Relaxed structures: Fd-3m LaRh2(100) on R3m BaTiO3(11-20)

3 cells of LaRh2(100) on 4 of BaTiO3(11-20), with [001] along [1-10-1]; the film is strained by +4.9% and −1.0% in the plane and −2.3% along its normal. The learned potential PET-MAD placed the film on the substrate, for up to three pairs of terminations. DFT then relaxed up to 6 Å on each side of the interface, with the rest of the substrate held and the rest of the film rigid, and the same atoms of each slab alone.

The interface (28 Ba, 21 La, 84 O, 42 Rh and 28 Ti atoms), relaxed in r2SCAN+rVV10:
203
Lattice="-8.0031 0 0 3.9709 -11.3289 0 0 0 46.08" pbc="T T F"
O -2.057 -7.097 6.728
O 1.944 -7.097 6.728
O -6.043 -1.433 6.728
O -2.042 -1.433 6.728
Ba -4.036 -5.687 7.76
Ba -0.035 -5.687 7.76
Ba -4.021 -0.022 7.76
Ba -0.019 -0.022 7.76
O -4.073 -8.662 7.903
O -0.072 -8.662 7.903
O -4.058 -2.998 7.903
O -0.057 -2.998 7.903
Ti -2.028 -8.298 7.983
Ti 1.974 -8.298 7.983
Ti -6.014 -2.634 7.983
Ti -2.013 -2.634 7.983
O -2.075 -10.085 9.244
O 1.927 -10.085 9.244
O -6.061 -4.42 9.244
O -2.06 -4.42 9.244
O -2.062 -7.171 9.394
O 1.94 -7.171 9.394
O -6.048 -1.506 9.394
O -2.047 -1.506 9.394
Ti -1.974 -11.25 10.701
Ti 2.027 -11.25 10.701
O -4.093 -5.716 10.705
O -0.091 -5.716 10.705
Ti -5.96 -5.585 10.701
Ti -1.959 -5.585 10.701
O -4.078 -0.052 10.705
O -0.076 -0.052 10.705
Ba -4.028 -8.506 10.758
Ba -0.026 -8.506 10.758
Ba -4.012 -2.841 10.758
Ba -0.011 -2.841 10.758
O -2.071 -9.991 12.123
O 1.931 -9.991 12.123
O -6.057 -4.327 12.123
O -2.055 -4.327 12.123
O -2.063 -7.159 12.158
O 1.938 -7.159 12.158
O -6.049 -1.495 12.158
O -2.048 -1.495 12.158
O -4.093 -8.558 13.554
O -0.091 -8.558 13.554
Ti -1.986 -8.443 13.554
Ti 2.016 -8.443 13.554
Ba -4.02 -5.668 13.554
Ba -0.018 -5.668 13.554
O -4.077 -2.893 13.554
O -0.076 -2.893 13.554
Ti -5.972 -2.778 13.554
Ti -1.97 -2.778 13.554
Ba -4.004 -0.004 13.554
Ba -0.003 -0.004 13.554
O -2.063 -7.159 14.949
O 1.938 -7.159 14.949
O -6.049 -1.495 14.949
O -2.048 -1.495 14.949
O -2.071 -9.991 14.985
O 1.931 -9.991 14.985
O -6.057 -4.327 14.985
O -2.055 -4.327 14.985
Ti -1.993 -11.275 16.381
Ti 2.008 -11.275 16.381
Ba -4.027 -8.5 16.381
Ba -0.026 -8.5 16.381
O -4.085 -5.725 16.381
O -0.084 -5.725 16.381
Ti -5.979 -5.61 16.381
Ti -1.978 -5.61 16.381
Ba -4.012 -2.836 16.381
Ba -0.01 -2.836 16.381
O -4.07 -0.061 16.381
O -0.068 -0.061 16.381
O -2.071 -9.991 17.776
O 1.931 -9.991 17.776
O -2.063 -7.159 17.811
O 1.938 -7.159 17.811
O -6.057 -4.327 17.776
O -2.055 -4.327 17.776
O -6.049 -1.495 17.811
O -2.048 -1.495 17.811
O -4.093 -8.558 19.207
O -0.091 -8.558 19.207
Ti -1.986 -8.443 19.207
Ti 2.016 -8.443 19.207
Ba -4.02 -5.668 19.207
Ba -0.018 -5.668 19.207
O -4.077 -2.893 19.207
O -0.076 -2.893 19.207
Ti -5.972 -2.778 19.207
Ti -1.97 -2.778 19.207
Ba -4.004 -0.004 19.207
Ba -0.003 -0.004 19.207
O 1.956 -7.111 20.645
O -6.029 -1.437 20.613
O -2.059 -9.945 20.685
O 1.942 -9.942 20.71
O -2.046 -7.127 20.68
O -6.049 -4.282 20.699
O -2.044 -4.31 20.722
O -2.029 -1.451 20.651
Ti 1.978 -11.289 22.011
Ba -0.045 -8.513 21.991
Ti -2.058 -5.692 22.034
Ti 1.977 -5.647 21.998
Ba -4.019 -2.857 21.962
Ba -0.047 -2.878 21.983
Ti -6.056 -0.007 21.95
Ba -4.043 -8.521 22.056
O -4.043 -5.717 22.09
O -0.043 -5.721 22.122
O -4.022 -0.035 22.114
O -0.024 -0.043 22.063
O -6.058 -1.509 23.366
O 1.96 -7.125 23.503
O -1.983 -1.442 23.532
O -2.097 -10.027 23.567
O 1.991 -9.994 23.614
O -5.986 -4.368 23.559
O -2.045 -4.355 23.607
O -2.09 -7.117 23.652
Ti -6.042 -2.755 24.656
Ti -2.086 -2.809 24.698
Ba -0.05 -11.239 24.769
Ti -2.026 -8.674 24.809
O -0.056 -8.568 24.824
Ti 1.914 -8.406 24.785
Ba -0.044 -5.822 24.83
O 0.038 -3.055 24.918
O -4.015 -2.875 24.893
O -4.087 -8.543 24.991
Ba -4.085 -5.676 24.957
Ba -0.017 -0.078 25.133
O -5.985 -1.527 26.061
O 1.974 -7.377 26.373
O -1.938 -2.089 26.41
O -2.143 -9.534 26.474
La -0.112 -3.389 27.384
La -4.16 -1.986 27.356
La -4.124 -8.411 27.495
Rh -1.266 -7.276 28.215
Rh 2.784 -11.079 28.341
Rh 0.845 -9.198 28.304
Rh -3.113 -5.298 28.34
Rh -5.346 -3.948 28.485
Rh -7.216 -1.419 28.7
La -1.75 -10.22 28.907
La 1.469 -6.45 28.851
La -2.1 -2.596 29.755
Rh -3.156 -7.309 30.121
Rh -1.142 -5.47 30.12
Rh 0.798 -11.081 30.154
Rh 2.822 -9.231 30.162
Rh -5.077 -1.805 30.284
Rh 0.813 -3.522 30.382
La -0.173 -8.272 31.172
La -4.284 -4.713 31.169
La -0.028 -0.514 31.226
Rh -1.142 -11.102 32.032
Rh -3.123 -9.212 31.966
Rh -5.197 -7.351 31.975
Rh 0.802 -5.533 32.04
Rh -1.183 -3.647 32.148
Rh -3.117 -1.644 32.116
La 1.823 -10.185 33.004
La -2.169 -6.408 33.004
La -6.16 -2.632 33.004
Rh -3.175 -11.127 33.938
Rh -1.181 -9.238 33.932
Rh 0.837 -7.351 33.938
Rh -5.172 -5.462 33.932
Rh -3.154 -3.574 33.938
Rh -1.16 -1.686 33.932
La -4.178 -8.295 34.919
La -0.166 -4.519 34.919
La -4.157 -0.743 34.919
Rh 2.859 -11.151 35.83
Rh 0.789 -9.233 35.821
Rh -1.132 -7.375 35.83
Rh -3.202 -5.457 35.821
Rh -5.123 -3.599 35.83
Rh -7.193 -1.68 35.821
La -2.184 -10.19 36.761
La 1.828 -6.413 36.761
La -2.163 -2.637 36.761
Rh 0.887 -11.091 37.662
Rh 2.757 -9.281 37.662
Rh -3.104 -7.314 37.662
Rh -1.234 -5.505 37.662
Rh 0.908 -3.538 37.662
Rh -5.225 -1.728 37.662
La -0.181 -8.297 38.924
La -4.172 -4.521 38.924
La -0.161 -0.744 38.924
Rh -1.164 -11.047 39.293
Rh -3.19 -9.332 39.289
Rh -5.155 -7.271 39.293
Rh 0.822 -5.556 39.289
Rh -1.143 -3.495 39.293
Rh -3.169 -1.78 39.289

The strained slab of Fd-3m LaRh2(100) alone (21 La and 42 Rh atoms), relaxed in r2SCAN+rVV10:
63
Lattice="-8.0031 0 0 3.9709 -11.3289 0 0 0 25.6" pbc="T T F"
La -3.563 -7.718 6.816
La 0.498 -3.899 6.765
La -3.499 -0.138 6.79
Rh 2.749 -11.251 7.847
Rh -1.259 -7.487 7.849
Rh -5.242 -3.708 7.841
Rh 0.734 -9.169 7.872
Rh -3.263 -5.407 7.872
Rh -7.248 -1.621 7.869
La -2.239 -10.289 8.841
La 1.742 -6.496 8.837
La -2.22 -2.743 8.834
Rh 2.836 -9.252 9.645
Rh -1.159 -5.487 9.649
Rh -5.142 -1.711 9.643
Rh 0.801 -11.103 9.74
Rh -3.197 -7.328 9.746
Rh 0.817 -3.549 9.736
La -0.254 -8.33 10.701
La -4.245 -4.554 10.697
La -0.233 -0.774 10.699
Rh -1.224 -11.159 11.53
Rh -3.208 -9.28 11.524
Rh -5.219 -7.38 11.532
Rh 0.805 -5.503 11.523
Rh -1.205 -3.602 11.53
Rh -3.183 -1.728 11.521
La 1.78 -10.204 12.488
La -2.211 -6.427 12.488
La -6.202 -2.651 12.488
Rh -3.217 -11.146 13.421
Rh -1.223 -9.257 13.416
Rh 0.795 -7.369 13.421
Rh -5.214 -5.481 13.416
Rh -3.196 -3.593 13.421
Rh -1.202 -1.704 13.416
La -4.22 -8.314 14.403
La -0.208 -4.538 14.403
La -4.199 -0.761 14.403
Rh 2.817 -11.17 15.313
Rh 0.747 -9.252 15.305
Rh -1.175 -7.394 15.313
Rh -3.244 -5.475 15.305
Rh -5.166 -3.617 15.313
Rh -7.236 -1.699 15.305
La -2.226 -10.208 16.245
La 1.786 -6.432 16.245
La -2.205 -2.656 16.245
Rh 0.845 -11.109 17.146
Rh 2.715 -9.3 17.146
Rh -3.146 -7.333 17.146
Rh -1.276 -5.523 17.146
Rh 0.866 -3.557 17.146
Rh -5.268 -1.747 17.146
La -0.223 -8.316 18.408
La -4.215 -4.539 18.408
La -0.203 -0.763 18.408
Rh -1.206 -11.066 18.777
Rh -3.232 -9.351 18.773
Rh -5.197 -7.29 18.777
Rh 0.78 -5.575 18.773
Rh -1.186 -3.513 18.777
Rh -3.211 -1.798 18.773

The interface (28 Ba, 21 La, 84 O, 42 Rh and 28 Ti atoms), relaxed in r2SCAN+rVV10:
203
Lattice="-8.0031 0 0 3.9709 -11.3289 0 0 0 46.08" pbc="T T F"
O -2.057 -7.097 6.622
O 1.944 -7.097 6.622
O -6.043 -1.433 6.622
O -2.042 -1.433 6.622
Ba -4.036 -5.687 7.654
Ba -0.035 -5.687 7.654
Ba -4.021 -0.022 7.654
Ba -0.019 -0.022 7.654
O -4.073 -8.662 7.797
O -0.072 -8.662 7.797
O -4.058 -2.998 7.797
O -0.057 -2.998 7.797
Ti -2.028 -8.298 7.877
Ti 1.974 -8.298 7.877
Ti -6.014 -2.634 7.877
Ti -2.013 -2.634 7.877
O -2.075 -10.085 9.138
O 1.927 -10.085 9.138
O -6.061 -4.42 9.138
O -2.06 -4.42 9.138
O -2.062 -7.171 9.288
O 1.94 -7.171 9.288
O -6.048 -1.506 9.288
O -2.047 -1.506 9.288
Ti -1.974 -11.25 10.595
Ti 2.027 -11.25 10.595
O -4.093 -5.716 10.599
O -0.091 -5.716 10.599
Ti -5.96 -5.585 10.595
Ti -1.959 -5.585 10.595
O -4.078 -0.052 10.599
O -0.076 -0.052 10.599
Ba -4.028 -8.506 10.652
Ba -0.026 -8.506 10.652
Ba -4.012 -2.841 10.652
Ba -0.011 -2.841 10.652
O -2.071 -9.991 12.017
O 1.931 -9.991 12.017
O -6.057 -4.327 12.017
O -2.055 -4.327 12.017
O -2.063 -7.159 12.052
O 1.938 -7.159 12.052
O -6.049 -1.495 12.052
O -2.048 -1.495 12.052
O -4.093 -8.558 13.448
O -0.091 -8.558 13.448
Ti -1.986 -8.443 13.448
Ti 2.016 -8.443 13.448
Ba -4.02 -5.668 13.448
Ba -0.018 -5.668 13.448
O -4.077 -2.893 13.448
O -0.076 -2.893 13.448
Ti -5.972 -2.778 13.448
Ti -1.97 -2.778 13.448
Ba -4.004 -0.004 13.448
Ba -0.003 -0.004 13.448
O -2.063 -7.159 14.843
O 1.938 -7.159 14.843
O -6.049 -1.495 14.843
O -2.048 -1.495 14.843
O -2.071 -9.991 14.879
O 1.931 -9.991 14.879
O -6.057 -4.327 14.879
O -2.055 -4.327 14.879
Ti -1.993 -11.275 16.274
Ti 2.008 -11.275 16.274
Ba -4.027 -8.5 16.274
Ba -0.026 -8.5 16.274
O -4.085 -5.725 16.274
O -0.084 -5.725 16.274
Ti -5.979 -5.61 16.274
Ti -1.978 -5.61 16.274
Ba -4.012 -2.836 16.274
Ba -0.01 -2.836 16.274
O -4.07 -0.061 16.274
O -0.068 -0.061 16.274
O -2.071 -9.991 17.67
O 1.931 -9.991 17.67
O -2.063 -7.159 17.706
O 1.938 -7.159 17.706
O -6.057 -4.327 17.67
O -2.055 -4.327 17.67
O -6.049 -1.495 17.706
O -2.048 -1.495 17.706
O -4.093 -8.558 19.101
O -0.091 -8.558 19.101
Ti -1.986 -8.443 19.101
Ti 2.016 -8.443 19.101
Ba -4.02 -5.668 19.101
Ba -0.018 -5.668 19.101
O -4.077 -2.893 19.101
O -0.076 -2.893 19.101
Ti -5.972 -2.778 19.101
Ti -1.97 -2.778 19.101
Ba -4.004 -0.004 19.101
Ba -0.003 -0.004 19.101
O 1.932 -7.161 20.483
O -2.062 -7.135 20.503
O -6.048 -1.489 20.506
O -2.051 -1.491 20.518
O -2.066 -9.981 20.592
O 1.931 -9.99 20.562
O -6.064 -4.312 20.567
O -2.05 -4.312 20.588
Ti 2.017 -11.295 21.908
Ba -4.024 -8.536 21.887
Ba -0.029 -8.537 21.891
O -4.096 -5.726 21.936
Ti -1.958 -5.664 21.911
Ti -5.982 -5.612 21.946
Ba -4.035 -2.869 21.918
Ba 0.017 -2.873 21.905
Ti -1.969 -11.321 21.959
O -0.099 -5.741 21.953
O -4.073 -0.087 21.959
O -0.084 -0.07 21.952
O -2.08 -7.191 23.302
O 1.953 -7.205 23.259
O -6.079 -1.513 23.329
O 1.908 -10.083 23.392
O -6.089 -4.434 23.411
O -2.033 -1.484 23.382
O -2.07 -10.103 23.461
O -2.069 -4.433 23.462
O -0.067 -8.625 24.622
Ti -1.982 -8.463 24.625
Ti 1.993 -8.432 24.598
Ti -1.928 -2.847 24.57
O -4.11 -8.681 24.693
Ba -4.085 -5.746 24.744
O -4.145 -2.976 24.68
O -0.051 -3.002 24.7
Ti -5.974 -2.709 24.765
Ba -0.049 -0.038 24.789
Ba -3.928 -0.107 24.908
Ba -0.018 -5.741 25.001
O 1.92 -7.205 25.946
O -2.029 -7.255 26.036
O -6.08 -1.31 26.038
O -2.091 -2.132 26.227
Rh -1.145 -8.596 27.451
Rh -6.807 -2.769 27.481
Rh -2.926 -6.307 27.612
Rh -1.24 -0.813 27.688
Rh 0.893 -10.105 27.76
Rh -4.989 -4.713 27.815
La -2.109 -11.262 28.16
La 2.032 -7.471 28.201
La -2.174 -3.537 28.177
Rh 0.833 -4.551 29.323
Rh 3.021 -10.248 29.398
Rh -3.056 -8.362 29.397
Rh -1.012 -6.474 29.391
Rh -5.057 -2.674 29.403
Rh -3.154 -0.736 29.443
La -0.064 -1.756 30.251
La -0.097 -9.269 30.352
La -4.096 -5.507 30.4
Rh -3.046 -10.236 31.216
Rh -5.045 -8.31 31.245
Rh 0.927 -6.477 31.222
Rh -1.095 -4.56 31.191
Rh -3.062 -2.687 31.214
Rh -5.108 -0.788 31.236
La 1.935 -11.181 32.125
La -6.112 -3.604 32.137
La -2.068 -7.388 32.164
Rh -1.092 -10.221 33.102
Rh 0.926 -8.333 33.108
Rh -5.083 -6.444 33.102
Rh -3.065 -4.557 33.108
Rh -1.071 -2.668 33.102
Rh -7.056 -0.78 33.108
La -4.086 -9.279 34.033
La -0.074 -5.503 34.033
La -4.066 -1.726 34.033
Rh 0.905 -10.248 34.97
Rh -1.069 -8.323 34.978
Rh -3.087 -6.472 34.97
Rh -5.06 -4.547 34.978
Rh 0.925 -2.696 34.97
Rh -1.048 -0.771 34.978
La -2.093 -11.175 35.85
La 1.919 -7.399 35.85
La -2.073 -3.622 35.85
Rh 2.885 -10.201 36.869
Rh -3.058 -8.368 36.865
Rh -1.107 -6.424 36.869
Rh 0.954 -4.592 36.865
Rh -5.098 -2.648 36.869
Rh -3.037 -0.815 36.865
La -0.086 -9.29 37.625
La -4.078 -5.514 37.625
La -0.066 -1.738 37.625
Rh -3.083 -10.349 38.609
Rh -5.088 -8.224 38.621
Rh 0.929 -6.573 38.609
Rh -1.076 -4.448 38.621
Rh -3.063 -2.797 38.609
Rh -5.068 -0.672 38.621
La 1.902 -11.194 39.446
La -2.089 -7.417 39.446
La -6.08 -3.641 39.446

The strained slab of Fd-3m LaRh2(100) alone (21 La and 42 Rh atoms), relaxed in r2SCAN+rVV10:
63
Lattice="-8.0031 0 0 3.9709 -11.3289 0 0 0 25.6" pbc="T T F"
Rh 0.982 -10.078 6.971
Rh -1.141 -8.472 6.97
Rh -3.009 -6.302 6.971
Rh -5.132 -4.695 6.97
Rh -7 -2.525 6.971
Rh -1.12 -0.919 6.97
La -2.087 -11.162 7.274
La 1.924 -7.386 7.274
La -2.067 -3.609 7.274
Rh 2.988 -10.21 8.616
Rh -3.146 -8.341 8.617
Rh -1.003 -6.433 8.616
Rh 0.866 -4.565 8.617
Rh -4.995 -2.657 8.616
Rh -3.125 -0.788 8.617
La -0.079 -9.276 9.494
La -4.07 -5.5 9.494
La -0.058 -1.723 9.494
Rh -3.027 -10.247 10.39
Rh 2.871 -8.307 10.393
Rh 0.985 -6.471 10.39
Rh -1.121 -4.531 10.393
Rh -3.007 -2.695 10.39
Rh -5.112 -0.755 10.393
La 1.918 -11.164 11.329
La -2.074 -7.388 11.329
La -6.065 -3.612 11.329
Rh -1.087 -10.216 12.305
Rh 0.931 -8.329 12.311
Rh -5.078 -6.44 12.305
Rh -3.061 -4.552 12.311
Rh -1.067 -2.664 12.305
Rh -7.052 -0.776 12.311
La -4.081 -9.275 13.236
La -0.07 -5.498 13.236
La -4.061 -1.722 13.236
Rh 0.909 -10.244 14.174
Rh -1.064 -8.319 14.181
Rh -3.082 -6.468 14.174
Rh -5.056 -4.543 14.181
Rh 0.93 -2.691 14.174
Rh -1.044 -0.766 14.181
La -2.089 -11.171 15.053
La 1.923 -7.394 15.053
La -2.068 -3.618 15.053
Rh 2.889 -10.196 16.072
Rh -3.053 -8.364 16.069
Rh -1.102 -6.42 16.072
Rh 0.959 -4.587 16.069
Rh -5.094 -2.644 16.072
Rh -3.032 -0.811 16.069
La -0.082 -9.286 16.829
La -4.073 -5.51 16.829
La -0.061 -1.733 16.829
Rh -3.079 -10.345 17.812
Rh -5.084 -8.22 17.824
Rh 0.933 -6.569 17.812
Rh -1.072 -4.444 17.824
Rh -3.058 -2.792 17.812
Rh -5.063 -0.667 17.824
La 1.907 -11.189 18.649
La -2.085 -7.413 18.649
La -6.076 -3.636 18.649

The interface (28 Ba, 21 La, 84 O, 42 Rh and 28 Ti atoms), relaxed in r2SCAN+rVV10:
203
Lattice="-8.0031 0 0 3.9709 -11.3289 0 0 0 48" pbc="T T F"
O -2.057 -7.097 7.385
O 1.944 -7.097 7.385
O -6.043 -1.433 7.385
O -2.042 -1.433 7.385
Ba -4.036 -5.687 8.417
Ba -0.035 -5.687 8.417
Ba -4.021 -0.022 8.417
Ba -0.019 -0.022 8.417
O -4.073 -8.662 8.56
O -0.072 -8.662 8.56
Ti -2.028 -8.298 8.64
Ti 1.974 -8.298 8.64
O -4.058 -2.998 8.56
O -0.057 -2.998 8.56
Ti -6.014 -2.634 8.64
Ti -2.013 -2.634 8.64
O -2.075 -10.085 9.9
O 1.927 -10.085 9.9
O -6.061 -4.42 9.9
O -2.06 -4.42 9.9
O -2.062 -7.171 10.051
O 1.94 -7.171 10.051
O -6.048 -1.506 10.051
O -2.047 -1.506 10.051
Ti -1.974 -11.25 11.358
Ti 2.027 -11.25 11.358
Ba -4.028 -8.506 11.415
Ba -0.026 -8.506 11.415
O -4.093 -5.716 11.362
O -0.091 -5.716 11.362
Ti -5.96 -5.585 11.358
Ti -1.959 -5.585 11.358
Ba -4.012 -2.841 11.415
Ba -0.011 -2.841 11.415
O -4.078 -0.052 11.362
O -0.076 -0.052 11.362
O -2.071 -9.991 12.78
O 1.931 -9.991 12.78
O -2.063 -7.159 12.815
O 1.938 -7.159 12.815
O -6.057 -4.327 12.78
O -2.055 -4.327 12.78
O -6.049 -1.495 12.815
O -2.048 -1.495 12.815
O -4.093 -8.558 14.211
O -0.091 -8.558 14.211
Ti -1.986 -8.443 14.211
Ti 2.016 -8.443 14.211
Ba -4.02 -5.668 14.211
Ba -0.018 -5.668 14.211
O -4.077 -2.893 14.211
O -0.076 -2.893 14.211
Ti -5.972 -2.778 14.211
Ti -1.97 -2.778 14.211
Ba -4.004 -0.004 14.211
Ba -0.003 -0.004 14.211
O -2.071 -9.991 15.642
O 1.931 -9.991 15.642
O -2.063 -7.159 15.606
O 1.938 -7.159 15.606
O -6.057 -4.327 15.642
O -2.055 -4.327 15.642
O -6.049 -1.495 15.606
O -2.048 -1.495 15.606
Ti -1.993 -11.275 17.038
Ti 2.008 -11.275 17.038
Ba -4.027 -8.5 17.038
Ba -0.026 -8.5 17.038
O -4.085 -5.725 17.038
O -0.084 -5.725 17.038
Ti -5.979 -5.61 17.038
Ti -1.978 -5.61 17.038
Ba -4.012 -2.836 17.038
Ba -0.01 -2.836 17.038
O -4.07 -0.061 17.038
O -0.068 -0.061 17.038
O -2.071 -9.991 18.433
O 1.931 -9.991 18.433
O -6.057 -4.327 18.433
O -2.055 -4.327 18.433
O -2.063 -7.159 18.468
O 1.938 -7.159 18.468
O -6.049 -1.495 18.468
O -2.048 -1.495 18.468
O -4.093 -8.558 19.864
O -0.091 -8.558 19.864
Ti -1.986 -8.443 19.864
Ti 2.016 -8.443 19.864
Ba -4.02 -5.668 19.864
Ba -0.018 -5.668 19.864
O -4.077 -2.893 19.864
O -0.076 -2.893 19.864
Ti -5.972 -2.778 19.864
Ti -1.97 -2.778 19.864
Ba -4.004 -0.004 19.864
Ba -0.003 -0.004 19.864
O -2.068 -9.978 21.33
O -2.062 -7.151 21.269
O 1.938 -7.137 21.283
O -2.056 -4.307 21.339
O -6.047 -1.468 21.277
O -2.047 -1.471 21.28
O 1.94 -9.976 21.358
O -6.044 -4.313 21.363
Ti -1.989 -11.308 22.646
Ba -0.029 -2.878 22.637
Ba -4.042 -8.54 22.658
Ba -0.023 -8.535 22.665
O -4.082 -5.763 22.726
Ti -5.958 -5.672 22.687
O -0.086 -5.726 22.73
Ti -1.99 -5.623 22.696
Ba -3.993 -2.895 22.689
O -4.063 -0.063 22.711
O -0.069 -0.091 22.74
Ti -1.987 -0.009 22.681
O -2.039 -7.193 24.076
O 1.922 -7.206 24.118
O -2.08 -1.552 24.102
O -5.992 -1.51 24.085
O -2.101 -10.076 24.168
O 1.909 -10.091 24.234
O -6.02 -4.435 24.225
O -2.094 -4.42 24.178
Ti -6.021 -2.809 25.345
Ti 1.995 -8.495 25.446
Ti -2.031 -8.433 25.381
O -0.062 -2.969 25.392
Ba -7.973 -0.083 25.448
O -4.07 -8.633 25.489
Ba -0.038 -5.685 25.491
Ti -1.931 -2.781 25.505
O -0.168 -8.769 25.572
Ba -4.024 -0.049 25.567
O -4.051 -3.075 25.661
Ba -4.017 -5.824 25.765
O -1.991 -7.253 26.802
O 1.622 -7.301 26.829
O -2.09 -1.469 26.835
O -6.097 -1.866 26.853
Rh -1.71 -4.532 28.131
Rh 2.587 -8.5 28.21
La -3.961 -2.756 28.152
La -0.437 -7.722 28.429
Rh -5.854 -0.529 28.378
La -1.082 -0.095 28.733
Rh 0.404 -4.501 29.792
Rh -3.598 -8.227 29.904
Rh -5.651 -6.415 29.911
Rh -1.534 -2.645 29.911
Rh -3.608 -0.466 29.911
Rh -1.586 -9.987 29.97
La -2.736 -5.43 30.511
La -6.568 -1.749 30.651
La 1.424 -9.126 30.863
Rh 0.371 -6.286 31.633
Rh -5.534 -4.411 31.601
Rh -3.582 -10.059 31.696
Rh -1.592 -8.09 31.696
Rh -3.573 -2.505 31.656
Rh -1.511 -0.618 31.677
La -0.643 -11.043 32.635
La -4.572 -7.178 32.627
La -0.614 -3.515 32.57
Rh 2.422 -10.037 33.531
Rh 0.418 -8.151 33.529
Rh -1.569 -6.261 33.531
Rh -3.573 -4.375 33.529
Rh -5.561 -2.485 33.531
Rh -7.564 -0.599 33.529
La -2.581 -9.094 34.465
La 1.431 -5.317 34.465
La -2.561 -1.541 34.465
Rh 0.424 -10.036 35.399
Rh 2.418 -8.147 35.393
Rh -3.567 -6.259 35.399
Rh -1.573 -4.371 35.393
Rh 0.445 -2.483 35.399
Rh -5.564 -0.594 35.393
La 3.472 -11.035 36.332
La -0.519 -7.259 36.332
La -4.51 -3.483 36.332
Rh -1.567 -10.031 37.283
Rh -3.631 -8.125 37.311
Rh -5.559 -6.255 37.283
Rh 0.381 -4.349 37.311
Rh -1.547 -2.479 37.283
Rh -3.611 -0.573 37.311
La 1.553 -9.17 38.199
La -2.439 -5.394 38.199
La -6.43 -1.617 38.199
Rh -1.601 -8.084 39.014
Rh -5.592 -4.308 39.014
Rh -1.58 -0.532 39.014
Rh -3.515 -10.111 39.058
Rh 0.496 -6.335 39.058
Rh -3.495 -2.559 39.058
La -0.605 -10.823 40.319
La -4.596 -7.047 40.319
La -0.584 -3.27 40.319
Rh 0.388 -8.561 40.623
Rh -3.603 -4.785 40.623
Rh -7.595 -1.009 40.623

The strained slab of Fd-3m LaRh2(100) alone (21 La and 42 Rh atoms), relaxed in r2SCAN+rVV10:
63
Lattice="-8.0031 0 0 3.9709 -11.3289 0 0 0 25.6" pbc="T T F"
Rh 2.488 -8.658 6.656
Rh -1.535 -4.905 6.667
Rh -5.491 -1.101 6.654
La -4.566 -3.305 6.949
La 3.405 -10.867 6.955
La -0.599 -7.106 6.956
Rh -1.646 -10.185 8.199
Rh -3.531 -8.131 8.241
Rh -5.64 -6.411 8.202
Rh 0.473 -4.358 8.238
Rh -1.623 -2.638 8.201
Rh -3.509 -0.575 8.243
La 1.272 -9.218 9.104
La -2.726 -5.44 9.111
La -6.709 -1.668 9.102
Rh -5.521 -4.389 9.947
Rh -1.501 -0.616 9.948
Rh -3.596 -10.065 9.993
Rh -1.524 -8.168 9.951
Rh 0.413 -6.288 9.993
Rh -3.577 -2.511 9.993
La -0.646 -11.069 10.929
La -4.639 -7.294 10.93
La -0.625 -3.517 10.929
Rh 2.419 -10.078 11.865
Rh 0.415 -8.191 11.864
Rh -1.572 -6.301 11.865
Rh -3.576 -4.415 11.864
Rh -5.564 -2.525 11.865
Rh -7.567 -0.639 11.864
La -2.584 -9.133 12.8
La 1.428 -5.357 12.8
La -2.564 -1.581 12.8
Rh 0.421 -10.076 13.733
Rh 2.416 -8.187 13.727
Rh -3.57 -6.299 13.733
Rh -1.576 -4.411 13.727
Rh 0.442 -2.523 13.733
Rh -5.567 -0.634 13.727
La 3.469 -11.075 14.667
La -0.522 -7.299 14.667
La -4.513 -3.523 14.667
Rh -1.57 -10.071 15.618
Rh -3.634 -8.165 15.646
Rh -5.562 -6.295 15.618
Rh 0.378 -4.389 15.646
Rh -1.55 -2.519 15.618
Rh -3.614 -0.613 15.646
La 1.55 -9.21 16.534
La -2.442 -5.433 16.534
La -6.433 -1.657 16.534
Rh -1.604 -8.124 17.349
Rh -5.595 -4.348 17.349
Rh -1.583 -0.572 17.349
Rh -3.518 -10.151 17.393
Rh 0.493 -6.375 17.393
Rh -3.498 -2.599 17.393
La -0.608 -10.863 18.654
La -4.599 -7.087 18.654
La -0.587 -3.31 18.654
Rh 0.385 -8.601 18.957
Rh -3.606 -4.825 18.957
Rh -7.598 -1.049 18.957
